Relaxed crystal structures

Ag4Hg3Sn2Se9 (P1), relaxed in HSE06+D3:
{"group": "P1", "cell": {"a": 7.322, "b": 7.227, "c": 10.289, "alpha": 92.68, "beta": 89.29, "gamma": 119.22}, "sites": [["Ag", "1a", 0, 0, 0], ["Ag", "1a", 0.0678, 0.6766, 0.2754], ["Ag", "1a", 0.0312, 0.3475, 0.6655], ["Ag", "1a", 0.313, 0.6235, -0.0995], ["Hg", "1a", 0.324, 0.4082, 0.3279], ["Hg", "1a", 0.7978, 0.7977, 0.5555], ["Hg", "1a", 0.6961, 0.0451, 0.2631], ["Sn", "1a", 0.3728, 1.0211, 0.6172], ["Sn", "1a", 0.6615, 0.3409, -0.0348], ["Se", "1a", -0.0242, 0.3464, 0.4069], ["Se", "1a", 0.0584, 0.0137, 0.7313], ["Se", "1a", 0.4058, 0.7007, 0.6613], ["Se", "1a", 0.3514, 1.044, 0.374], ["Se", "1a", 0.3437, 0.3549, 0.0477], ["Se", "1a", 0.6822, 0.3686, 0.7128], ["Se", "1a", 0.6395, -0.0097, 0.0129], ["Se", "1a", 0.7058, 0.6924, 0.3227], ["Se", "1a", 1.0121, 0.6512, 0.0246]]}

Rb3K3Zn4Sn3Se13 (R3m), relaxed in HSE06+D3:
{"group": "R3m", "cell": {"a": 14.41, "c": 14.695}, "sites": [["Rb", "9b", 0.1549, 0.8451, 0], ["K", "9b", 0.1855, 0.8145, 0.2886], ["Zn", "3a", 0, 0, 0.6444], ["Zn", "9b", 0.2393, 0.7607, 0.5272], ["Sn", "9b", 0.1511, 0.8489, 0.7205], ["Se", "3a", 0, 0, 0.8074], ["Se", "9b", 0.0913, 0.9087, 0.5815], ["Se", "9b", 0.2498, 0.7502, 0.691], ["Se", "18c", 0.0508, 0.3758, 0.4753]]}

K2HgSnSe4 (I-42m), relaxed in HSE06+D3:
{"group": "I-42m", "cell": {"a": 7.876, "c": 6.895}, "sites": [["K", "4c", 0, 0.5, 0], ["Hg", "2a", 0, 0, 0], ["Sn", "2b", 0, 0, 0.5], ["Se", "8i", 0.1761, 0.1761, 0.2675]]}

K2SrSnSe4 (I-42m), relaxed in HSE06+D3:
{"group": "I-42m", "cell": {"a": 7.75, "c": 7.433}, "sites": [["K", "4c", 0, 0.5, 0], ["Sr", "2a", 0, 0, 0], ["Sn", "2b", 0, 0, 0.5], ["Se", "8i", 0.1871, 0.1871, 0.2984]]}

Na2SrSnSe4 (I-42m), relaxed in HSE06+D3:
{"group": "I-42m", "cell": {"a": 7.519, "c": 7.652}, "sites": [["Na", "4d", 0, 0.5, 0.25], ["Sr", "2a", 0, 0, 0], ["Sn", "2b", 0, 0, 0.5], ["Se", "8i", 0.1942, 0.1942, 0.3131]]}

Li2SnSe3 (Cc), relaxed in HSE06+D3:
{"group": "Cc", "cell": {"a": 12.278, "b": 7.067, "c": 7.722, "beta": 121.17}, "sites": [["Li", "4a", 0, 0.0683, 0], ["Li", "4a", 0.1736, 0.4117, 0.5242], ["Sn", "4a", 0.3176, 0.087, -0.0084], ["Se", "4a", 0.1208, 0.097, 0.373], ["Se", "4a", 0.2911, 0.423, 0.8925], ["Se", "4a", 0.4598, 0.0814, 0.3833]]}

SrAu2SnSe4 (I222), relaxed in HSE06+D3:
{"group": "I222", "cell": {"a": 6.733, "b": 7.658, "c": 8.206}, "sites": [["Sr", "2a", 0, 0, 0], ["Au", "4h", 0.5, 0.3026, 0], ["Sn", "2d", 0, 0.5, 0], ["Se", "8k", 0.2127, 0.3063, 0.18]]}

SrAg2SnSe4 (I222), relaxed in HSE06+D3:
{"group": "I222", "cell": {"a": 7.154, "b": 7.301, "c": 7.789}, "sites": [["Ag", "4i", 0, 0, 0.3008], ["Sr", "2b", 0.5, 0, 0], ["Sn", "2d", 0, 0.5, 0], ["Se", "8k", 0.2041, 0.2983, 0.1814]]}

Na2SnSe3 (P21/c), relaxed in HSE06+D3:
{"group": "P2_1/c", "cell": {"a": 6.973, "b": 15.783, "c": 6.003, "beta": 112.2}, "sites": [["Na", "4e", 0.0536, 0.1644, 0.0116], ["Na", "4e", 0.2534, 0.5224, 0.1868], ["Sn", "4e", 0.4649, 0.1625, 0.6225], ["Se", "4e", 0.0878, 0.1467, 0.5286], ["Se", "4e", 0.2917, 0.5455, 0.6856], ["Se", "4e", 0.4711, 0.6813, 0.2693]]}

Cs2SnSe3 (C2/m), relaxed in HSE06+D3:
{"group": "C2/m", "cell": {"a": 14.38, "b": 7.355, "c": 10.367, "beta": 123.96}, "sites": [["Cs", "4i", 0.0864, 0, 0.3686], ["Cs", "4i", 0.306, 0, 0.1798], ["Sn", "4i", 0.3793, 0, 0.8108], ["Se", "4g", 0, 0.2396, 0], ["Se", "4i", 0.1944, 0, 0.7724], ["Se", "4i", 0.3896, 0, 0.5818]]}

K2SnSe3 (P-1), relaxed in HSE06+D3:
{"group": "P-1", "cell": {"a": 6.688, "b": 7.402, "c": 8.465, "alpha": 75.8, "beta": 76.05, "gamma": 68.27}, "sites": [["K", "2i", 0.1145, 0.2132, 0.1022], ["K", "2i", 0.369, 0.5234, 0.3125], ["Sn", "2i", 0.3438, 0.0651, 0.6899], ["Se", "2i", 0.1427, 0.4142, 0.7084], ["Se", "2i", 0.2663, 0.9465, 0.4537], ["Se", "2i", 0.3577, 0.8049, 0.937]]}

BaCu2SnSe4 (Ama2), relaxed in HSE06+D3:
{"group": "Ama2", "cell": {"a": 10.99, "b": 10.988, "c": 6.666}, "sites": [["Ba", "4a", 0, 0, 0], ["Cu", "8c", 0.1287, 0.2167, 0.4024], ["Sn", "4b", 0.25, 0.3509, 0.9074], ["Se", "4b", 0.25, 0.0596, 0.2431], ["Se", "4b", 0.25, 0.3954, 0.2759], ["Se", "8c", 0.0713, 0.2432, 0.7492]]}

Li2BaSnSe4 (Ama2), relaxed in HSE06+D3:
{"group": "Ama2", "cell": {"a": 11.162, "b": 11.142, "c": 6.741}, "sites": [["Ba", "4a", 0, 0, 0], ["Li", "8c", 0.1257, 0.2074, 0.4212], ["Sn", "4b", 0.25, 0.3521, 0.9228], ["Se", "4b", 0.25, 0.0546, 0.2537], ["Se", "4b", 0.25, 0.388, 0.2893], ["Se", "8c", 0.0717, 0.2507, 0.7695]]}

Rb2SnTeSe2 (C2/m), relaxed in HSE06+D3:
{"group": "C2/m", "cell": {"a": 14.209, "b": 7.213, "c": 10.362, "beta": 125.15}, "sites": [["Rb", "4i", 0.0833, 0, 0.3717], ["Rb", "4i", 0.2865, 0, 0.1528], ["Sn", "4i", 0.3769, 0, 0.8076], ["Te", "4i", 0.3968, 0, 0.5668], ["Se", "4g", 0, 0.2331, 0], ["Se", "4i", 0.1891, 0, 0.7679]]}
